Relaxed crystal structures

UFeSi2 (P21/m), no spin, relaxed in r2SCAN:
{"group": "P2_1/m", "cell": {"a": 4.166, "b": 3.932, "c": 7.815, "beta": 104.94}, "sites": [["U", "2e", 0.0895, 0.25, 0.2026], ["Fe", "2e", 0.2043, 0.25, 0.6115], ["Si", "2e", 0.4582, 0.25, 0.9073], ["Si", "2e", 0.6649, 0.25, 0.4987]]}

UFeSi2 (P21/m), relaxed in PBE:
{"group": "P2_1/m", "cell": {"a": 4.222, "b": 4.001, "c": 7.836, "beta": 105.6}, "sites": [["U", "2e", 0.0886, 0.25, 0.2011], ["Fe", "2e", 0.2097, 0.25, 0.6103], ["Si", "2e", 0.4673, 0.25, 0.9072], ["Si", "2e", 0.6676, 0.25, 0.4998]]}

UFeNi (Imma), relaxed in r2SCAN:
{"group": "Imma", "cell": {"a": 4.893, "b": 5.062, "c": 7.06}, "sites": [["U", "4e", 0, 0.25, 0.1348], ["Fe", "4b", 0, 0, 0.5], ["Ni", "4d", 0.25, 0.25, 0.75]]}

UFeSi2 (Immm), relaxed in r2SCAN:
{"group": "Immm", "cell": {"a": 4.12, "b": 8.376, "c": 15.15}, "sites": [["U", "4i", 0, 0, 0.2137], ["U", "4g", 0, 0.2396, 0], ["Fe", "8l", 0, 0.2472, 0.3557], ["Si", "4j", 0.5, 0, 0.0778], ["Si", "4i", 0, 0, 0.4211], ["Si", "8l", 0, 0.3401, 0.1934]]}

UFeSi2 (Pbcm), relaxed in r2SCAN:
{"group": "Pbcm", "cell": {"a": 4.232, "b": 15.099, "c": 4.038}, "sites": [["U", "4d", 0.2366, 0.1471, 0.25], ["Fe", "4d", 0.1555, 0.9464, 0.25], ["Si", "4d", 0.2511, 0.797, 0.25], ["Si", "4d", 0.6681, 0.0006, 0.25]]}

UFeSi2 (Pnma), relaxed in r2SCAN:
{"group": "Pnma", "cell": {"a": 4.167, "b": 4.058, "c": 15.391}, "sites": [["U", "4c", 0.2309, 0.25, 0.1457], ["Fe", "4c", 0.1561, 0.25, 0.9439], ["Si", "4c", 0.2585, 0.25, 0.7959], ["Si", "4c", 0.6684, 0.25, -0.0004]]}
